Relaxed structures: Fm-3m Pt(100) on F-43m InP(100)

9 cells of Pt(100) on 4 of InP(100), with [01-1] along [01-1]; the film is strained by −0.3% and −0.3% in the plane and +0.6% along its normal. The learned potential PET-MAD placed the film on the substrate, for up to three pairs of terminations. DFT then relaxed up to 6 Å on each side of the interface, with the rest of the substrate held and the rest of the film rigid, and the same atoms of each slab alone.

The interface (In32P32Pt54), relaxed in r2SCAN+rVV10:
118
Lattice="0 8.3241 0 -8.3241 0 0 0 0 48" pbc="T T F"
P -4.158 2.026 6.72
P -8.32 6.188 6.72
In -5.768 2.087 8.542
In -1.606 6.25 8.542
In -2.56 2.091 8.552
In -6.722 6.253 8.552
P -6.248 0.008 9.954
P -2.081 0.005 9.95
P -6.243 4.167 9.95
P -2.086 4.17 9.954
In -0.003 0.025 11.449
In -0.002 4.137 11.445
In -4.165 4.187 11.449
In -4.164 8.3 11.445
P -4.162 2.081 12.913
P 0 2.081 12.913
P -4.162 6.243 12.913
P 0 6.243 12.913
In -6.243 2.081 14.385
In -2.081 2.081 14.385
In -6.243 6.243 14.385
In -2.081 6.243 14.385
P -6.243 0 15.856
P -2.081 0 15.856
P -6.243 4.162 15.856
P -2.081 4.162 15.856
In -4.162 0 17.328
In 0 0 17.328
In -4.162 4.162 17.328
In 0 4.162 17.328
P -4.162 2.081 18.799
P 0 2.081 18.799
P -4.162 6.243 18.799
P 0 6.243 18.799
In -6.243 2.081 20.271
In -2.081 2.081 20.271
In -6.243 6.243 20.271
In -2.081 6.243 20.271
P -6.243 0 21.742
P -2.081 0 21.742
P -6.243 4.162 21.742
P -2.081 4.162 21.742
In -4.162 0 23.214
In 0 0 23.214
In -4.162 4.162 23.214
In 0 4.162 23.214
P -4.162 2.081 24.685
P 0 2.081 24.685
P -4.162 6.243 24.685
P 0 6.243 24.685
In -6.273 2.089 26.143
In -6.219 6.248 26.136
In -2.04 2.094 26.177
In -2.109 6.219 26.178
P -6.387 0.002 27.581
P -6.172 4.169 27.61
P -2.003 4.159 27.69
P -2.137 8.32 27.663
In -4.312 0.067 29.042
In -4.143 3.49 29.07
In -8.167 4.839 29.105
In -0.108 8.214 29.234
P -0.278 2.513 30.403
P -3.285 5.835 30.375
Pt -4.475 1.683 31.109
Pt -7.404 6.621 31.076
Pt -7.132 1.073 31.407
Pt -4.764 7.227 31.416
Pt -1.833 1.351 31.535
Pt -1.755 4.179 31.495
Pt -1.717 6.982 31.514
Pt -7.26 3.982 31.579
Pt -4.57 4.336 31.587
Pt -3.201 0.041 33.483
Pt -5.886 2.71 33.483
Pt -3.163 2.778 33.519
Pt -5.981 5.63 33.464
Pt -0.367 5.551 33.534
Pt -0.344 8.287 33.489
Pt -5.934 0.01 33.565
Pt -0.368 2.727 33.585
Pt -3.16 5.613 33.572
Pt -7.318 1.387 35.528
Pt -4.536 1.408 35.492
Pt -1.772 1.382 35.489
Pt -7.296 4.16 35.479
Pt -4.553 4.177 35.469
Pt -1.768 4.168 35.516
Pt -7.319 6.928 35.489
Pt -4.543 6.945 35.523
Pt -1.764 6.956 35.49
Pt -5.928 0.005 37.455
Pt -3.153 0.005 37.455
Pt -0.378 0.005 37.455
Pt -5.928 2.779 37.455
Pt -3.153 2.779 37.455
Pt -0.378 2.779 37.455
Pt -5.928 5.554 37.455
Pt -3.153 5.554 37.455
Pt -0.378 5.554 37.455
Pt -7.315 1.392 39.425
Pt -4.54 1.392 39.425
Pt -1.765 1.392 39.425
Pt -7.315 4.166 39.425
Pt -4.54 4.166 39.425
Pt -1.765 4.166 39.425
Pt -7.315 6.941 39.425
Pt -4.54 6.941 39.425
Pt -1.765 6.941 39.425
Pt -5.927 0.007 41.346
Pt -3.152 0.007 41.346
Pt -0.377 0.007 41.346
Pt -5.927 2.781 41.346
Pt -3.152 2.781 41.346
Pt -0.377 2.781 41.346
Pt -5.927 5.556 41.346
Pt -3.152 5.556 41.346
Pt -0.377 5.556 41.346

The strained slab of Fm-3m Pt(100) alone (Pt54), relaxed in r2SCAN+rVV10:
54
Lattice="0 8.3241 0 -8.3241 0 0 0 0 23.04" pbc="T T F"
Pt -7.31 1.382 6.652
Pt -4.535 1.382 6.652
Pt -1.761 1.382 6.652
Pt -7.31 4.157 6.652
Pt -4.535 4.157 6.652
Pt -1.761 4.157 6.652
Pt -7.31 6.931 6.652
Pt -4.535 6.932 6.652
Pt -1.761 6.931 6.652
Pt -5.922 2.769 8.588
Pt -3.148 2.769 8.588
Pt -0.373 2.769 8.588
Pt -5.922 5.544 8.588
Pt -3.148 5.544 8.588
Pt -0.373 5.544 8.588
Pt -5.922 8.319 8.588
Pt -3.148 8.319 8.588
Pt -0.373 8.319 8.588
Pt -7.31 1.381 10.546
Pt -4.535 1.381 10.546
Pt -1.761 1.381 10.546
Pt -7.31 4.156 10.546
Pt -4.535 4.156 10.546
Pt -1.761 4.156 10.546
Pt -7.31 6.931 10.546
Pt -4.535 6.931 10.546
Pt -1.761 6.931 10.546
Pt -5.923 2.768 12.502
Pt -3.148 2.768 12.502
Pt -0.373 2.768 12.502
Pt -5.923 5.543 12.502
Pt -3.148 5.543 12.502
Pt -0.373 5.543 12.502
Pt -5.923 8.317 12.502
Pt -3.148 8.317 12.502
Pt -0.373 8.317 12.502
Pt -7.31 1.38 14.472
Pt -4.535 1.38 14.472
Pt -1.76 1.38 14.472
Pt -7.31 4.155 14.472
Pt -4.535 4.155 14.472
Pt -1.76 4.155 14.472
Pt -7.31 6.929 14.472
Pt -4.535 6.929 14.472
Pt -1.76 6.929 14.472
Pt -5.921 2.77 16.393
Pt -3.147 2.77 16.393
Pt -0.372 2.77 16.393
Pt -5.921 5.545 16.393
Pt -3.147 5.545 16.393
Pt -0.372 5.545 16.393
Pt -5.921 8.319 16.393
Pt -3.147 8.319 16.393
Pt -0.372 8.319 16.393

The interface (In32P32Pt54), relaxed in r2SCAN+rVV10:
118
Lattice="0 8.3241 0 -8.3241 0 0 0 0 46.08" pbc="T T F"
In -0.001 0.005 6.604
In -4.163 4.167 6.604
P -4.161 1.784 6.809
P 0.001 2.387 6.812
P -8.323 5.946 6.809
P -4.161 6.549 6.812
In -6.242 2.08 8.364
In -2.084 2.08 8.366
In -6.247 6.242 8.366
In -2.08 6.242 8.364
P -6.236 4.16 9.853
P -2.088 4.161 9.853
P -6.25 8.323 9.853
P -2.074 8.322 9.853
In -4.162 0 11.316
In 0 0 11.316
In -4.162 4.162 11.316
In 0 4.162 11.316
P -4.162 2.081 12.788
P 0 2.081 12.788
P -4.162 6.243 12.788
P 0 6.243 12.788
In -6.243 2.081 14.259
In -2.081 2.081 14.259
In -6.243 6.243 14.259
In -2.081 6.243 14.259
P -6.243 0 15.731
P -2.081 0 15.731
P -6.243 4.162 15.731
P -2.081 4.162 15.731
In -4.162 0 17.202
In 0 0 17.202
In -4.162 4.162 17.202
In 0 4.162 17.202
P -4.162 2.081 18.674
P 0 2.081 18.674
P -4.162 6.243 18.674
P 0 6.243 18.674
In -6.243 2.081 20.145
In -2.081 2.081 20.145
In -6.243 6.243 20.145
In -2.081 6.243 20.145
P -6.243 0 21.617
P -2.081 0 21.617
P -6.243 4.162 21.617
P -2.081 4.162 21.617
In -4.162 0 23.088
In 0 0 23.088
In -4.162 4.162 23.088
In 0 4.162 23.088
P -4.186 2.084 24.498
P -8.212 2.067 24.586
P -8.256 6.254 24.638
P -4.25 6.257 24.565
In -2.114 2.147 25.904
In -2.108 6.289 25.946
In -6.041 1.93 26.231
In -6.225 6.41 26.306
P -5.825 4.215 27.618
P -2.41 4.298 27.566
In -2.705 0.053 27.727
In -0.032 2.837 27.829
P -5.448 0.007 28.244
P -0.061 8.176 28.388
Pt -4.099 4.169 29.053
Pt -6.877 6.853 29.516
Pt -6.903 1.336 29.578
Pt -4.126 1.47 29.579
Pt -6.905 4.2 29.629
Pt -1.349 4.283 29.615
Pt -4.116 6.868 29.558
Pt -1.363 1.412 29.747
Pt -1.382 6.915 29.783
Pt -5.506 2.802 31.575
Pt -2.806 2.827 31.56
Pt -2.819 5.548 31.622
Pt -5.506 5.551 31.612
Pt -5.531 -0.001 31.682
Pt -2.799 0.019 31.696
Pt -8.281 2.796 31.652
Pt -8.275 5.545 31.675
Pt -8.285 0.007 31.758
Pt -6.914 1.411 33.636
Pt -4.15 1.419 33.609
Pt -1.385 1.418 33.634
Pt -6.908 4.165 33.604
Pt -4.148 4.168 33.624
Pt -1.385 4.169 33.597
Pt -6.921 6.935 33.649
Pt -4.154 6.944 33.638
Pt -1.385 6.938 33.64
Pt -8.312 0.011 35.581
Pt -5.538 0.011 35.581
Pt -2.763 0.011 35.581
Pt -8.312 2.785 35.581
Pt -5.538 2.785 35.581
Pt -2.763 2.785 35.581
Pt -8.312 5.56 35.581
Pt -5.538 5.56 35.581
Pt -2.763 5.56 35.581
Pt -6.924 1.398 37.551
Pt -4.15 1.398 37.551
Pt -1.375 1.398 37.551
Pt -6.924 4.172 37.551
Pt -4.15 4.172 37.551
Pt -1.375 4.172 37.551
Pt -6.924 6.947 37.551
Pt -4.15 6.947 37.551
Pt -1.375 6.947 37.551
Pt -8.311 0.013 39.472
Pt -5.536 0.013 39.472
Pt -2.762 0.013 39.472
Pt -8.311 2.787 39.472
Pt -5.536 2.787 39.472
Pt -2.762 2.787 39.472
Pt -8.311 5.562 39.472
Pt -5.536 5.562 39.472
Pt -2.762 5.562 39.472
